Relaxed structures from a DFT study of the Cu vacancy at the 1/2⟨110⟩ edge dislocation in Cu (Fm-3m)

They can include metastable forms and reference structures, such as a clean host or a free molecule. Learned potentials proposed many of the starting structures, and made any amorphous part.

The defect in the perfect supercell (Cu287), relaxed in PBEsol with the first 48 atoms held:
287
Lattice="20.1574 0 0 10.0787 18.5157 0 0 0 8.7284" pbc="T T T"
Cu 5.039 6.172 0
Cu 7.559 6.172 0
Cu 10.079 6.172 0
Cu 12.598 6.172 0
Cu 8.819 2.057 0.727
Cu 16.378 8.229 0.727
Cu 18.898 8.229 0.727
Cu 21.417 8.229 0.727
Cu 18.898 14.401 0.727
Cu 7.559 4.115 1.455
Cu 10.079 4.115 1.455
Cu 17.638 10.287 1.455
Cu 20.157 10.287 1.455
Cu 8.819 0 2.182
Cu 6.299 6.172 2.182
Cu 8.819 6.172 2.182
Cu 11.339 6.172 2.182
Cu 18.898 12.344 2.182
Cu 15.118 8.229 2.91
Cu 17.638 8.229 2.91
Cu 20.157 8.229 2.91
Cu 22.677 8.229 2.91
Cu 8.819 4.115 3.637
Cu 18.898 10.287 3.637
Cu 5.039 6.172 4.364
Cu 7.559 6.172 4.364
Cu 10.079 6.172 4.364
Cu 12.598 6.172 4.364
Cu 8.819 2.057 5.092
Cu 16.378 8.229 5.092
Cu 18.898 8.229 5.092
Cu 21.417 8.229 5.092
Cu 18.898 14.401 5.092
Cu 7.559 4.115 5.819
Cu 10.079 4.115 5.819
Cu 17.638 10.287 5.819
Cu 20.157 10.287 5.819
Cu 8.819 0 6.546
Cu 6.299 6.172 6.546
Cu 8.819 6.172 6.546
Cu 11.339 6.172 6.546
Cu 18.898 12.344 6.546
Cu 15.118 8.229 7.274
Cu 17.638 8.229 7.274
Cu 20.157 8.229 7.274
Cu 22.677 8.229 7.274
Cu 8.819 4.115 8.001
Cu 18.898 10.287 8.001
Cu 7.558 -0.001 -0.001
Cu 10.081 -0.001 0
Cu 15.119 6.17 0
Cu 17.639 6.168 0.001
Cu 20.157 6.168 0.001
Cu 22.676 6.17 0
Cu 12.598 12.346 0
Cu 15.118 12.344 0.001
Cu 17.638 12.344 0
Cu 20.159 12.345 0
Cu 22.678 12.344 0.001
Cu 25.198 12.346 0
Cu 12.585 18.51 0
Cu 18.897 2.042 0.732
Cu 1.256 2.051 0.73
Cu 3.775 2.054 0.726
Cu 6.298 2.056 0.727
Cu 11.341 2.056 0.727
Cu 13.862 2.053 0.726
Cu 16.381 2.051 0.73
Cu 6.3 8.231 0.727
Cu 8.819 8.232 0.726
Cu 11.338 8.231 0.726
Cu 13.858 8.229 0.727
Cu 23.937 8.228 0.727
Cu 8.819 14.429 0.705
Cu 11.33 14.408 0.721
Cu 13.854 14.4 0.73
Cu 16.377 14.402 0.729
Cu 21.419 14.401 0.729
Cu 23.942 14.4 0.728
Cu 26.467 14.407 0.719
Cu 10.062 16.458 1.436
Cu 25.211 16.455 1.449
Cu 27.735 16.456 1.432
Cu 2.518 4.112 1.455
Cu 5.038 4.113 1.454
Cu 12.6 4.113 1.454
Cu 15.119 4.112 1.455
Cu 17.639 4.108 1.458
Cu 20.155 4.107 1.457
Cu 7.56 10.293 1.451
Cu 10.079 10.292 1.451
Cu 12.599 10.287 1.454
Cu 15.118 10.287 1.455
Cu 22.677 10.286 1.455
Cu 25.197 10.286 1.454
Cu 12.585 16.456 1.451
Cu 15.111 16.458 1.455
Cu 17.636 16.458 1.455
Cu 20.159 16.458 1.454
Cu 22.685 16.457 1.454
Cu 6.296 -0.001 2.181
Cu 11.342 -0.002 2.18
Cu 3.779 6.171 2.182
Cu 13.859 6.171 2.183
Cu 16.378 6.17 2.183
Cu 18.898 6.169 2.184
Cu 21.416 6.17 2.182
Cu 8.819 12.349 2.175
Cu 11.34 12.346 2.179
Cu 13.857 12.345 2.184
Cu 16.377 12.345 2.183
Cu 21.419 12.345 2.183
Cu 23.938 12.344 2.183
Cu 26.456 12.345 2.178
Cu 11.327 18.51 2.183
Cu 13.851 18.514 2.18
Cu 23.944 18.512 2.179
Cu 26.468 18.508 2.182
Cu 28.976 18.507 2.185
Cu 2.516 2.055 2.909
Cu 5.036 2.056 2.908
Cu 7.558 2.057 2.909
Cu 10.079 2.057 2.908
Cu 12.601 2.055 2.908
Cu 15.122 2.054 2.909
Cu 17.639 2.053 2.918
Cu 20.155 2.053 2.918
Cu 5.04 8.229 2.909
Cu 7.559 8.231 2.908
Cu 10.079 8.231 2.907
Cu 12.599 8.229 2.909
Cu 10.076 14.406 2.897
Cu 12.594 14.401 2.911
Cu 15.115 14.402 2.912
Cu 17.637 14.402 2.911
Cu 20.158 14.402 2.91
Cu 22.68 14.401 2.911
Cu 25.202 14.401 2.909
Cu 27.721 14.405 2.895
Cu 3.778 4.114 3.636
Cu 6.298 4.114 3.636
Cu 11.34 4.113 3.636
Cu 13.859 4.113 3.636
Cu 16.378 4.114 3.639
Cu 18.897 4.112 3.642
Cu 21.417 4.114 3.639
Cu 6.3 10.287 3.635
Cu 8.819 10.289 3.632
Cu 11.339 10.287 3.635
Cu 13.857 10.288 3.638
Cu 16.377 10.288 3.638
Cu 21.418 10.287 3.638
Cu 23.939 10.287 3.637
Cu 11.333 16.459 3.639
Cu 13.849 16.459 3.638
Cu 16.374 16.459 3.637
Cu 18.898 16.458 3.637
Cu 21.421 16.458 3.636
Cu 23.946 16.458 3.636
Cu 26.462 16.458 3.636
Cu 28.976 16.458 3.638
Cu 2.515 0 4.365
Cu 5.036 0 4.363
Cu 7.558 0 4.363
Cu 10.08 -0.001 4.363
Cu 12.601 -0.001 4.362
Cu 15.123 0 4.363
Cu 15.118 6.172 4.365
Cu 17.637 6.17 4.367
Cu 20.157 6.17 4.366
Cu 22.677 6.172 4.365
Cu 7.561 12.348 4.356
Cu 10.077 12.348 4.356
Cu 12.594 12.348 4.366
Cu 15.115 12.346 4.366
Cu 17.637 12.345 4.365
Cu 20.159 12.345 4.365
Cu 22.68 12.345 4.366
Cu 25.201 12.346 4.365
Cu 27.719 18.511 4.378
Cu 30.232 18.512 4.379
Cu 1.26 2.056 5.096
Cu 3.778 2.057 5.091
Cu 6.298 2.057 5.091
Cu 11.339 2.056 5.09
Cu 13.859 2.056 5.09
Cu 16.377 2.055 5.095
Cu 18.897 2.052 5.1
Cu 6.3 8.231 5.092
Cu 8.819 8.232 5.09
Cu 11.338 8.231 5.091
Cu 13.858 8.23 5.091
Cu 23.938 8.23 5.092
Cu 8.819 14.41 5.09
Cu 11.326 14.408 5.093
Cu 13.851 14.405 5.095
Cu 16.374 14.403 5.094
Cu 21.421 14.403 5.093
Cu 23.945 14.403 5.094
Cu 26.468 14.407 5.091
Cu 2.519 4.115 5.82
Cu 5.039 4.115 5.819
Cu 12.599 4.114 5.819
Cu 15.118 4.114 5.82
Cu 17.637 4.109 5.823
Cu 20.156 4.109 5.823
Cu 7.561 10.294 5.817
Cu 10.078 10.293 5.816
Cu 12.597 10.289 5.819
Cu 15.117 10.288 5.82
Cu 22.678 10.288 5.82
Cu 25.198 10.289 5.819
Cu 10.061 16.46 5.842
Cu 12.584 16.462 5.825
Cu 15.11 16.46 5.82
Cu 17.636 16.459 5.819
Cu 20.159 16.459 5.819
Cu 22.684 16.459 5.819
Cu 25.21 16.46 5.823
Cu 27.732 16.459 5.839
Cu 3.775 0.001 6.546
Cu 6.297 0 6.545
Cu 11.34 0 6.545
Cu 13.862 0.001 6.544
Cu 3.779 6.173 6.547
Cu 13.858 6.173 6.547
Cu 16.378 6.17 6.548
Cu 18.897 6.168 6.548
Cu 21.416 6.17 6.547
Cu 11.335 12.35 6.544
Cu 13.854 12.348 6.548
Cu 16.376 12.345 6.547
Cu 21.419 12.345 6.547
Cu 23.941 12.347 6.548
Cu 26.46 12.35 6.544
Cu 8.819 12.359 6.542
Cu 11.328 18.51 6.555
Cu 26.465 18.508 6.553
Cu 28.975 18.489 6.57
Cu 17.639 2.043 7.279
Cu 20.155 2.043 7.279
Cu 2.519 2.055 7.274
Cu 5.038 2.057 7.273
Cu 7.558 2.057 7.274
Cu 10.079 2.057 7.273
Cu 12.599 2.057 7.273
Cu 15.118 2.055 7.274
Cu 5.04 8.231 7.274
Cu 7.56 8.233 7.273
Cu 10.078 8.233 7.272
Cu 12.598 8.231 7.274
Cu 10.063 14.429 7.277
Cu 12.586 14.408 7.276
Cu 15.112 14.403 7.276
Cu 17.636 14.402 7.274
Cu 20.159 14.402 7.274
Cu 22.683 14.402 7.276
Cu 25.21 14.406 7.274
Cu 27.734 14.427 7.276
Cu 3.779 4.114 8.001
Cu 6.299 4.114 8.001
Cu 11.338 4.114 8.001
Cu 13.858 4.114 8.001
Cu 16.379 4.109 8.003
Cu 18.897 4.105 8.004
Cu 21.415 4.108 8.002
Cu 6.301 10.293 8
Cu 8.819 10.296 7.998
Cu 11.338 10.293 8
Cu 13.859 10.287 8.001
Cu 16.378 10.287 8.001
Cu 21.418 10.287 8.001
Cu 23.937 10.287 8.001
Cu 11.301 16.459 8.003
Cu 13.85 16.459 8.002
Cu 16.374 16.459 8.001
Cu 18.898 16.459 8.001
Cu 21.421 16.458 8.002
Cu 23.945 16.458 8
Cu 26.494 16.457 8
Cu 5.033 -0.001 8.727
Cu 7.562 12.358 8.724
Cu 10.077 12.358 8.723
Cu 22.683 18.514 8.726
Cu 25.209 18.509 8.727
Cu 27.732 18.488 8.726
Cu 30.218 18.49 8.727
